Relaxed structures: Fm-3m LiCl(100) on P4/ncc Sr3SiO5(100)

6 cells of LiCl(100) on 1 of Sr3SiO5(100), with [011] along [010]; the film is strained by +0.1% and −4.0% in the plane and +1.5% along its normal. The learned potential PET-MAD placed the film on the substrate, for up to three pairs of terminations. DFT then relaxed up to 6 Å on each side of the interface, with the rest of the substrate held and the rest of the film rigid, and the same atoms of each slab alone.

The interface (48 Cl, 48 Li, 60 O, 12 Si and 36 Sr atoms), relaxed in r2SCAN+rVV10:
204
Lattice="6.9025 0 0 0 10.7872 0 0 0 53.76" pbc="T T F"
Sr 4.729 2.333 6.529
Sr 2.176 7.723 6.529
O 2.032 5.177 6.887
O 4.874 10.574 6.889
O 2.456 0.977 6.969
O 4.451 6.366 6.967
Si 3.523 0.036 7.765
O 6.629 2.451 7.778
Si 3.382 5.429 7.764
O 0.276 7.843 7.777
Sr 6.69 5.361 7.858
Sr 0.217 10.761 7.858
O 4.118 4.04 8.213
O 2.786 9.432 8.208
Sr 2.041 2.693 8.901
Sr 4.866 8.086 8.897
O 3.978 0.961 9.042
O 2.927 6.358 9.039
Sr 5.478 2.701 9.95
Sr 1.428 8.096 9.948
O 0.696 4.364 10.11
O 6.21 9.758 10.109
O 1.068 0.925 10.391
O 5.834 6.317 10.39
O 3.414 3.016 11.249
Si 0.01 5.377 11.183
O 3.488 8.409 11.25
Si 6.894 10.771 11.183
Sr 3.45 0.064 11.265
Sr 3.454 5.458 11.262
O 5.826 0.995 11.915
O 1.076 6.388 11.915
O 6.178 4.399 12.267
O 0.725 9.792 12.267
Sr 1.28 2.697 12.47
Sr 5.623 8.09 12.47
Sr 4.731 2.697 13.362
Sr 2.172 8.09 13.362
O 2.726 0.995 13.566
O 4.176 6.388 13.566
O 2.375 4.399 13.917
O 4.527 9.792 13.917
Si 3.451 0 14.642
O 0 2.415 14.642
Sr 0 5.318 14.642
Si 3.451 5.394 14.642
O 0 7.809 14.642
Sr 0 10.712 14.642
O 4.527 4.399 15.367
O 2.375 9.792 15.367
O 4.176 0.995 15.718
O 2.726 6.388 15.718
Sr 2.172 2.697 15.922
Sr 4.731 8.09 15.922
Sr 5.623 2.697 16.814
Sr 1.28 8.09 16.814
O 0.725 4.399 17.017
O 6.178 9.792 17.017
O 1.076 0.995 17.368
O 5.826 6.388 17.368
Si 0 0 18.093
Sr 3.451 0.075 18.093
O 3.451 2.979 18.093
Si 0 5.394 18.093
Sr 3.451 5.469 18.093
O 3.451 8.372 18.093
O 5.826 0.995 18.818
O 1.076 6.388 18.818
O 6.178 4.399 19.169
O 0.725 9.792 19.169
Sr 1.28 2.697 19.373
Sr 5.623 8.09 19.373
Sr 4.731 2.697 20.265
Sr 2.172 8.09 20.265
O 2.726 0.995 20.468
O 4.176 6.388 20.468
O 2.375 4.399 20.82
O 4.527 9.792 20.82
O 6.867 2.375 21.516
Sr 0.002 5.324 21.49
Si 3.447 5.405 21.545
O 0.032 7.78 21.506
Sr 6.902 10.703 21.489
Si 3.453 0.011 21.551
O 4.539 4.473 22.329
O 2.359 9.859 22.322
O 4.154 1.014 22.625
O 2.736 6.408 22.612
Sr 2.047 2.69 22.794
Sr 4.851 8.108 22.789
Sr 5.549 2.661 23.838
O 0.526 4.418 23.75
Sr 1.37 8.066 23.845
O 6.358 9.835 23.755
O 6.089 6.668 24.517
O 0.789 1.262 24.582
O 3.288 3.036 24.847
Sr 3.673 5.426 24.794
Sr 3.244 0.053 24.885
O 3.646 8.416 24.862
Si 0.052 5.362 24.991
Si 6.856 10.716 25.032
O 1.403 5.858 25.76
O 5.532 0.326 25.903
O 5.994 4.399 25.9
O 0.916 9.698 25.878
Sr 1.493 2.976 26.302
Sr 5.447 8.387 26.284
Li 1.758 6.477 27.435
Li 5.344 4.293 27.614
Li 1.532 9.805 27.63
Li 5.279 0.815 27.685
Cl 2.91 0.902 27.825
Cl 3.027 4.609 28.28
Cl 3.165 8.133 28.276
Cl 6.518 6.262 28.651
Cl 6.537 2.641 28.8
Cl 6.374 9.787 28.935
Li 0.983 4.435 29.418
Li 5.092 7.941 29.503
Li 6.403 2.5 31.532
Li 6.566 9.901 31.479
Cl 1.328 0.846 31.684
Cl 4.73 0.77 31.682
Cl 1.315 4.407 31.676
Cl 4.76 4.417 31.684
Cl 1.313 7.974 31.69
Cl 4.747 7.975 31.737
Li 3.1 2.545 31.826
Li 2.962 9.844 31.833
Li 3.032 6.196 31.852
Li 6.491 6.201 31.871
Li 1.307 0.802 34.294
Li 4.758 0.802 34.294
Cl 3.032 2.6 34.294
Cl 6.484 2.6 34.294
Li 1.307 4.398 34.294
Li 4.758 4.398 34.294
Cl 3.032 6.196 34.294
Cl 6.484 6.196 34.294
Li 1.307 7.994 34.294
Li 4.758 7.994 34.294
Cl 3.032 9.791 34.294
Cl 6.484 9.791 34.294
Cl 1.307 0.802 36.873
Cl 4.758 0.802 36.873
Li 3.032 2.6 36.873
Li 6.484 2.6 36.873
Cl 1.307 4.398 36.873
Cl 4.758 4.398 36.873
Li 3.032 6.196 36.873
Li 6.484 6.196 36.873
Cl 1.307 7.994 36.873
Cl 4.758 7.994 36.873
Li 3.032 9.791 36.873
Li 6.484 9.791 36.873
Li 1.307 0.802 39.453
Li 4.758 0.802 39.453
Cl 3.032 2.6 39.453
Cl 6.484 2.6 39.453
Li 1.307 4.398 39.453
Li 4.758 4.398 39.453
Cl 3.032 6.196 39.453
Cl 6.484 6.196 39.453
Li 1.307 7.994 39.453
Li 4.758 7.994 39.453
Cl 3.032 9.791 39.453
Cl 6.484 9.791 39.453
Cl 1.307 0.802 42.033
Cl 4.758 0.802 42.033
Li 3.032 2.6 42.033
Li 6.484 2.6 42.033
Cl 1.307 4.398 42.033
Cl 4.758 4.398 42.033
Li 3.032 6.196 42.033
Li 6.484 6.196 42.033
Cl 1.307 7.994 42.033
Cl 4.758 7.994 42.033
Li 3.032 9.791 42.033
Li 6.484 9.791 42.033
Cl 3.033 2.597 44.583
Cl 6.484 2.597 44.583
Cl 3.033 6.193 44.583
Cl 6.484 6.193 44.583
Cl 3.033 9.789 44.583
Cl 6.484 9.789 44.583
Li 1.313 0.806 44.65
Li 4.764 0.806 44.65
Li 1.313 4.402 44.65
Li 4.764 4.402 44.65
Li 1.313 7.997 44.65
Li 4.764 7.997 44.65
Li 3.035 2.602 47.033
Li 6.486 2.602 47.033
Li 3.035 6.197 47.033
Li 6.486 6.197 47.033
Li 3.035 9.793 47.033
Li 6.486 9.793 47.033
Cl 1.309 0.799 47.215
Cl 4.761 0.799 47.215
Cl 1.309 4.395 47.215
Cl 4.761 4.395 47.215
Cl 1.309 7.99 47.215
Cl 4.761 7.99 47.215

The strained slab of Fm-3m LiCl(100) alone (48 Cl and 48 Li atoms), relaxed in r2SCAN+rVV10:
96
Lattice="6.9025 0 0 0 10.7872 0 0 0 32" pbc="T T F"
Cl 3.032 2.609 6.946
Cl 6.482 2.607 6.946
Cl 3.034 6.205 6.949
Cl 6.487 6.203 6.948
Cl 3.031 9.8 6.949
Cl 6.483 9.798 6.947
Li 1.304 0.816 7.142
Li 4.758 0.816 7.142
Li 1.305 4.406 7.144
Li 4.755 4.412 7.14
Li 1.304 8.006 7.14
Li 4.759 8.005 7.142
Li 3.03 2.613 9.5
Li 6.481 2.613 9.499
Li 3.032 6.21 9.496
Li 6.483 6.209 9.501
Li 3.03 9.804 9.49
Li 6.481 9.804 9.502
Cl 1.307 0.812 9.581
Cl 4.758 0.811 9.581
Cl 1.307 4.407 9.581
Cl 4.758 4.407 9.581
Cl 1.307 8.002 9.58
Cl 4.757 8.003 9.581
Li 1.306 0.814 12.132
Li 4.757 0.814 12.132
Cl 3.031 2.611 12.132
Cl 6.483 2.611 12.132
Li 1.306 4.409 12.132
Li 4.757 4.409 12.132
Cl 3.031 6.207 12.132
Cl 6.483 6.207 12.132
Li 1.306 8.005 12.132
Li 4.757 8.005 12.132
Cl 3.031 9.803 12.132
Cl 6.483 9.803 12.132
Cl 1.306 0.814 14.712
Cl 4.757 0.814 14.712
Li 3.031 2.611 14.712
Li 6.483 2.611 14.712
Cl 1.306 4.409 14.712
Cl 4.757 4.409 14.712
Li 3.031 6.207 14.712
Li 6.483 6.207 14.712
Cl 1.306 8.005 14.712
Cl 4.757 8.005 14.712
Li 3.031 9.803 14.712
Li 6.483 9.803 14.712
Li 1.306 0.814 17.291
Li 4.757 0.814 17.291
Cl 3.031 2.611 17.291
Cl 6.483 2.611 17.291
Li 1.306 4.409 17.291
Li 4.757 4.409 17.291
Cl 3.031 6.207 17.291
Cl 6.483 6.207 17.291
Li 1.306 8.005 17.291
Li 4.757 8.005 17.291
Cl 3.031 9.803 17.291
Cl 6.483 9.803 17.291
Cl 1.306 0.814 19.871
Cl 4.757 0.814 19.871
Li 3.031 2.611 19.871
Li 6.483 2.611 19.871
Cl 1.306 4.409 19.871
Cl 4.757 4.409 19.871
Li 3.031 6.207 19.871
Li 6.483 6.207 19.871
Cl 1.306 8.005 19.871
Cl 4.757 8.005 19.871
Li 3.031 9.803 19.871
Li 6.483 9.803 19.871
Cl 3.032 2.609 22.422
Cl 6.483 2.609 22.422
Cl 3.032 6.204 22.422
Cl 6.483 6.204 22.422
Cl 3.032 9.8 22.422
Cl 6.483 9.8 22.422
Li 1.312 0.818 22.489
Li 4.763 0.818 22.489
Li 1.312 4.413 22.489
Li 4.763 4.413 22.489
Li 1.312 8.009 22.489
Li 4.763 8.009 22.489
Li 3.034 2.613 24.871
Li 6.485 2.613 24.871
Li 3.034 6.209 24.871
Li 6.485 6.209 24.871
Li 3.034 9.805 24.871
Li 6.485 9.805 24.871
Cl 1.308 0.81 25.054
Cl 4.76 0.81 25.054
Cl 1.308 4.406 25.054
Cl 4.76 4.406 25.054
Cl 1.308 8.002 25.054
Cl 4.76 8.002 25.054

The interface (48 Cl, 48 Li, 60 O, 12 Si and 36 Sr atoms), relaxed in r2SCAN+rVV10:
204
Lattice="6.9025 0 0 0 10.7872 0 0 0 56" pbc="T T F"
Sr 1.379 2.728 7.352
Sr 2.301 7.944 8.114
O 2.42 0.86 8.228
O 4.374 6.329 8.332
O 2.122 4.748 8.391
O 4.688 10.012 8.452
O 0.049 2.483 9.101
Si 3.477 0.022 9.167
Si 3.386 5.408 9.226
O 0.256 7.854 9.177
Sr 0.043 10.716 9.319
Sr 6.663 5.446 9.363
O 2.541 9.627 9.861
O 4.21 4.302 10.07
O 2.734 6.494 10.282
Sr 4.805 8.144 10.312
O 4.049 0.985 10.353
Sr 2.24 2.716 10.52
Sr 5.567 2.67 11.237
Sr 1.348 8.122 11.416
O 0.727 4.368 11.55
O 6.169 9.777 11.556
O 1.052 0.953 11.825
O 5.871 6.356 11.804
Sr 3.472 0.047 12.635
Si 0.015 5.379 12.611
Sr 3.483 5.466 12.575
Si 6.893 10.784 12.618
O 3.437 2.964 12.68
O 3.49 8.368 12.652
O 5.826 0.995 13.335
O 1.076 6.388 13.335
O 6.178 4.399 13.686
O 0.725 9.792 13.686
Sr 1.28 2.697 13.89
Sr 5.623 8.09 13.89
Sr 4.731 2.697 14.782
Sr 2.172 8.09 14.782
O 2.726 0.995 14.985
O 4.176 6.388 14.985
O 2.375 4.399 15.337
O 4.527 9.792 15.337
Si 3.451 0 16.061
O 0 2.415 16.061
Sr 0 5.318 16.061
Si 3.451 5.394 16.061
O 0 7.809 16.061
Sr 0 10.712 16.061
O 4.527 4.399 16.786
O 2.375 9.792 16.786
O 4.176 0.995 17.138
O 2.726 6.388 17.138
Sr 2.172 2.697 17.341
Sr 4.731 8.09 17.341
Sr 5.623 2.697 18.233
Sr 1.28 8.09 18.233
O 0.725 4.399 18.437
O 6.178 9.792 18.437
O 1.076 0.995 18.788
O 5.826 6.388 18.788
Si 0 0 19.513
Sr 3.451 0.075 19.513
O 3.451 2.979 19.513
Si 0 5.394 19.513
Sr 3.451 5.469 19.513
O 3.451 8.372 19.513
O 5.826 0.995 20.238
O 1.076 6.388 20.238
O 6.178 4.399 20.589
O 0.725 9.792 20.589
Sr 1.28 2.697 20.792
Sr 5.623 8.09 20.792
Sr 4.731 2.697 21.684
Sr 2.172 8.09 21.684
O 2.726 0.995 21.888
O 4.176 6.388 21.888
O 2.375 4.399 22.239
O 4.527 9.792 22.239
O 6.893 2.447 22.922
Sr 0.026 5.335 22.923
O 0.029 7.792 22.936
Si 3.461 0.011 22.958
Si 3.442 5.402 22.958
Sr 0.013 10.707 22.997
O 2.383 9.85 23.75
O 4.508 4.46 23.767
O 4.199 1.015 24.012
O 2.72 6.399 24.027
Sr 4.793 8.053 24.182
Sr 2.085 2.718 24.3
Sr 5.69 2.689 25.085
O 0.648 4.501 25.252
Sr 1.331 8.02 25.261
O 6.275 9.631 25.31
O 0.74 1.09 25.567
O 6.035 6.63 25.875
Sr 3.137 0.087 26.189
Sr 3.459 5.301 26.241
O 3.546 8.43 26.297
O 3.461 2.827 26.39
Si 6.802 10.755 26.375
Si 6.899 5.358 26.484
O 5.479 0.549 27.138
O 5.793 4.447 27.262
O 1.221 6.01 27.362
O 0.862 9.921 27.405
Sr 5.451 8.349 27.505
Sr 4.776 2.555 28.235
Li 1.492 6.447 29.09
Li 1.279 9.953 29.158
Cl 3.54 7.74 29.919
Cl 3.106 0.602 29.978
Cl 6.857 8.081 30.294
Cl 6.563 0.93 30.485
Cl 3.529 4.136 30.486
Li 1.637 2.509 30.619
Cl 0.063 4.432 30.555
Li 5.148 6.1 30.622
Li 4.84 9.795 30.652
Li 5.41 2.861 31.138
Li 0.034 7.963 32.852
Li 6.849 0.692 33.039
Cl 5.051 9.739 33.045
Cl 1.661 2.528 33.102
Li 3.346 4.408 33.074
Li 0.045 4.483 33.119
Cl 5.125 6.191 33.069
Cl 1.653 9.755 33.137
Cl 1.702 6.189 33.175
Li 3.326 7.947 33.212
Li 3.314 0.713 33.267
Cl 5.086 2.543 33.3
Cl 3.384 0.767 35.726
Cl 6.835 0.767 35.726
Li 1.658 2.565 35.726
Li 5.11 2.565 35.726
Cl 3.384 4.363 35.726
Cl 6.835 4.363 35.726
Li 1.658 6.16 35.726
Li 5.11 6.16 35.726
Cl 3.384 7.958 35.726
Cl 6.835 7.958 35.726
Li 1.658 9.756 35.726
Li 5.11 9.756 35.726
Li 3.384 0.767 38.306
Li 6.835 0.767 38.306
Cl 1.658 2.565 38.306
Cl 5.11 2.565 38.306
Li 3.384 4.363 38.306
Li 6.835 4.363 38.306
Cl 1.658 6.16 38.306
Cl 5.11 6.16 38.306
Li 3.384 7.958 38.306
Li 6.835 7.958 38.306
Cl 1.658 9.756 38.306
Cl 5.11 9.756 38.306
Cl 3.384 0.767 40.886
Cl 6.835 0.767 40.886
Li 1.658 2.565 40.886
Li 5.11 2.565 40.886
Cl 3.384 4.363 40.886
Cl 6.835 4.363 40.886
Li 1.658 6.16 40.886
Li 5.11 6.16 40.886
Cl 3.384 7.958 40.886
Cl 6.835 7.958 40.886
Li 1.658 9.756 40.886
Li 5.11 9.756 40.886
Li 3.384 0.767 43.465
Li 6.835 0.767 43.465
Cl 1.658 2.565 43.465
Cl 5.11 2.565 43.465
Li 3.384 4.363 43.465
Li 6.835 4.363 43.465
Cl 1.658 6.16 43.465
Cl 5.11 6.16 43.465
Li 3.384 7.958 43.465
Li 6.835 7.958 43.465
Cl 1.658 9.756 43.465
Cl 5.11 9.756 43.465
Cl 3.384 0.764 46.016
Cl 6.836 0.764 46.016
Cl 3.384 4.36 46.016
Cl 6.836 4.36 46.016
Cl 3.384 7.955 46.016
Cl 6.836 7.955 46.016
Li 1.665 2.569 46.083
Li 5.116 2.569 46.083
Li 1.665 6.164 46.083
Li 5.116 6.164 46.083
Li 1.665 9.76 46.083
Li 5.116 9.76 46.083
Li 3.386 0.768 48.465
Li 6.837 0.768 48.465
Li 3.386 4.364 48.465
Li 6.837 4.364 48.465
Li 3.386 7.96 48.465
Li 6.837 7.96 48.465
Cl 1.661 2.562 48.648
Cl 5.112 2.562 48.648
Cl 1.661 6.157 48.648
Cl 5.112 6.157 48.648
Cl 1.661 9.753 48.648
Cl 5.112 9.753 48.648

The interface (48 Cl, 48 Li, 60 O, 12 Si and 36 Sr atoms), relaxed in r2SCAN+rVV10:
204
Lattice="6.9025 0 0 0 10.7872 0 0 0 56" pbc="T T F"
Sr 1.399 2.707 7.151
Sr 5.506 8.101 7.155
O 2.458 0.873 8.049
O 4.458 6.255 8.05
O 2.205 4.609 8.232
O 4.707 10.009 8.233
O 0.094 2.494 8.929
O 6.808 7.885 8.931
Si 3.485 0.018 8.995
Si 3.422 5.409 8.996
Sr 6.742 5.369 9.242
Sr 0.162 10.765 9.241
O 4.326 4.336 9.841
O 2.573 9.728 9.828
O 4.144 1.005 10.121
O 2.759 6.401 10.115
Sr 2.308 2.75 10.303
Sr 4.598 8.144 10.304
Sr 5.596 2.673 11.065
Sr 1.31 8.068 11.063
O 0.75 4.361 11.393
O 6.154 9.755 11.392
O 1.023 0.96 11.624
O 5.879 6.353 11.624
Sr 3.433 0.053 12.412
Si 0.019 5.38 12.441
Sr 3.47 5.446 12.408
Si 6.884 10.774 12.441
O 3.442 2.951 12.486
O 3.46 8.347 12.485
O 5.826 0.995 13.154
O 1.076 6.388 13.154
O 6.178 4.399 13.505
O 0.725 9.792 13.505
Sr 1.28 2.697 13.709
Sr 5.623 8.09 13.709
Sr 4.731 2.697 14.601
Sr 2.172 8.09 14.601
O 2.726 0.995 14.804
O 4.176 6.388 14.804
O 2.375 4.399 15.155
O 4.527 9.792 15.155
Si 3.451 0 15.88
O 0 2.415 15.88
Sr 0 5.318 15.88
Si 3.451 5.394 15.88
O 0 7.809 15.88
Sr 0 10.712 15.88
O 4.527 4.399 16.605
O 2.375 9.792 16.605
O 4.176 0.995 16.956
O 2.726 6.388 16.956
Sr 2.172 2.697 17.16
Sr 4.731 8.09 17.16
Sr 5.623 2.697 18.052
Sr 1.28 8.09 18.052
O 0.725 4.399 18.255
O 6.178 9.792 18.255
O 1.076 0.995 18.607
O 5.826 6.388 18.607
Si 0 0 19.331
Sr 3.451 0.075 19.331
O 3.451 2.979 19.331
Si 0 5.394 19.331
Sr 3.451 5.469 19.331
O 3.451 8.372 19.331
O 5.826 0.995 20.056
O 1.076 6.388 20.056
O 6.178 4.399 20.408
O 0.725 9.792 20.408
Sr 1.28 2.697 20.611
Sr 5.623 8.09 20.611
Sr 4.731 2.697 21.503
Sr 2.172 8.09 21.503
O 2.726 0.995 21.707
O 4.176 6.388 21.707
O 2.375 4.399 22.058
O 4.527 9.792 22.058
O 6.897 7.885 22.74
Si 3.46 0.007 22.77
O 6.9 2.379 22.757
Si 3.445 5.402 22.77
Sr 6.844 5.376 22.778
Sr 6.894 10.685 22.792
O 4.48 4.406 23.566
O 2.372 9.867 23.567
O 4.226 0.975 23.846
O 2.757 6.427 23.841
Sr 2.102 2.699 24.109
Sr 4.742 8.193 24.267
Sr 5.735 2.674 24.919
Sr 1.183 7.988 24.862
O 0.697 4.412 25.011
O 6.009 6.469 25.336
O 6.38 9.707 25.347
O 0.797 1.149 25.645
Sr 3.225 0.183 26.027
Sr 3.563 5.319 25.976
O 3.527 2.84 26.214
Si 0.019 5.375 26.151
O 3.212 8.544 26.263
Si 6.826 0.035 26.43
O 1.246 6.151 26.916
O 5.878 4.497 27.04
O 5.489 0.633 27.204
O 0.813 10.224 27.723
Sr 4.769 2.775 28.125
Sr 1.944 8.061 28.08
Li 5.95 10.319 28.742
Li 1.423 0.392 29.193
Cl 3.243 1.3 30.251
Cl 3.566 4.769 30.329
Cl 6.675 1.52 30.387
Cl 3.474 8.26 30.546
Cl 0.018 8.432 30.471
Li 1.723 3.121 30.742
Cl 0.097 4.944 30.678
Li 5.257 6.708 30.721
Li 1.721 6.688 31.01
Li 5.322 3.344 31.107
Li 6.88 8.621 33.037
Li 3.477 8.6 33.056
Li 0.009 1.187 33.232
Li 3.425 1.175 33.207
Cl 1.751 3.081 33.191
Cl 5.192 6.672 33.215
Cl 1.72 10.289 33.247
Cl 5.171 10.312 33.25
Cl 5.17 3.088 33.329
Li 0.041 4.932 33.282
Cl 1.76 6.688 33.311
Li 3.467 4.912 33.388
Cl 0.009 1.297 35.835
Cl 3.461 1.297 35.835
Li 1.735 3.095 35.835
Li 5.186 3.095 35.835
Cl 0.009 4.893 35.835
Cl 3.461 4.893 35.835
Li 1.735 6.691 35.835
Li 5.186 6.691 35.835
Cl 0.009 8.489 35.835
Cl 3.461 8.489 35.835
Li 1.735 10.287 35.835
Li 5.186 10.287 35.835
Li 0.009 1.297 38.415
Li 3.461 1.297 38.415
Cl 1.735 3.095 38.415
Cl 5.186 3.095 38.415
Li 0.009 4.893 38.415
Li 3.461 4.893 38.415
Cl 1.735 6.691 38.415
Cl 5.186 6.691 38.415
Li 0.009 8.489 38.415
Li 3.461 8.489 38.415
Cl 1.735 10.287 38.415
Cl 5.186 10.287 38.415
Cl 0.009 1.297 40.995
Cl 3.461 1.297 40.995
Li 1.735 3.095 40.995
Li 5.186 3.095 40.995
Cl 0.009 4.893 40.995
Cl 3.461 4.893 40.995
Li 1.735 6.691 40.995
Li 5.186 6.691 40.995
Cl 0.009 8.489 40.995
Cl 3.461 8.489 40.995
Li 1.735 10.287 40.995
Li 5.186 10.287 40.995
Li 0.009 1.297 43.575
Li 3.461 1.297 43.575
Cl 1.735 3.095 43.575
Cl 5.186 3.095 43.575
Li 0.009 4.893 43.575
Li 3.461 4.893 43.575
Cl 1.735 6.691 43.575
Cl 5.186 6.691 43.575
Li 0.009 8.489 43.575
Li 3.461 8.489 43.575
Cl 1.735 10.287 43.575
Cl 5.186 10.287 43.575
Cl 0.01 1.295 46.125
Cl 3.461 1.295 46.125
Cl 0.01 4.891 46.125
Cl 3.461 4.891 46.125
Cl 0.01 8.486 46.125
Cl 3.461 8.486 46.125
Li 1.742 3.099 46.192
Li 5.193 3.099 46.192
Li 1.742 6.695 46.192
Li 5.193 6.695 46.192
Li 1.742 10.291 46.192
Li 5.193 10.291 46.192
Li 0.012 1.299 48.575
Li 3.463 1.299 48.575
Li 0.012 4.895 48.575
Li 3.463 4.895 48.575
Li 0.012 8.491 48.575
Li 3.463 8.491 48.575
Cl 1.738 3.092 48.757
Cl 5.189 3.092 48.757
Cl 1.738 6.688 48.757
Cl 5.189 6.688 48.757
Cl 1.738 10.284 48.757
Cl 5.189 10.284 48.757
